Relaxed point defects in La3Bi2Te (Immm)

Each is one defect in a periodic cell, named by the atoms that it adds and removes. Nearby atoms may have rearranged, and its site needn't be the most stable one. Unless it was free, the lattice is the bulk crystal's, which may come from another functional.

One Te vacancy (Bi16La24Te7), relaxed in r2SCAN+rVV10:
47
Lattice="-9.3027 6.571 0 0 13.142 0 -18.6054 13.142 -13.9301" pbc="T T T"
Bi -16.28 13.142 -11.606
La -20.931 16.428 -11.586
La -16.28 16.426 -11.579
Bi -20.955 19.713 -11.589
Bi -16.28 19.713 -11.629
La -20.931 22.999 -11.586
La -16.28 23 -11.579
Bi -20.907 26.284 -11.589
Bi -13.957 9.868 -9.276
La -18.602 13.142 -9.296
La -13.958 13.142 -9.296
Bi -18.602 16.416 -9.276
Bi -13.957 16.416 -9.276
La -18.598 19.713 -9.303
La -13.962 19.713 -9.303
Bi -18.602 23.01 -9.276
La -11.628 9.857 -6.965
Te -11.625 13.142 -6.965
La -16.28 16.449 -6.965
La -11.628 16.428 -6.965
Te -16.28 19.713 -6.965
Te -11.632 19.713 -6.965
La -16.28 22.977 -6.965
Bi -9.3 9.845 -4.655
Bi -13.957 9.868 -4.655
Bi -13.957 16.416 -4.655
Bi -9.3 16.439 -4.655
La -9.299 6.571 -4.634
La -13.958 13.142 -4.634
La -9.295 13.142 -4.627
La -13.962 19.713 -4.627
La -6.977 9.855 -2.351
La -6.977 16.429 -2.351
Bi -6.977 6.571 -2.324
La -11.628 9.857 -2.344
Bi -11.652 13.142 -2.341
Bi -6.977 13.142 -2.301
La -11.628 16.428 -2.344
Bi -11.604 19.713 -2.341
Te 0 3.289 0
La -9.299 6.571 0
La -4.655 6.571 0
La -0.018 6.571 0
Te -4.652 9.86 0
Te 0 9.853 0
La -4.634 13.142 0
Te -4.652 16.424 0
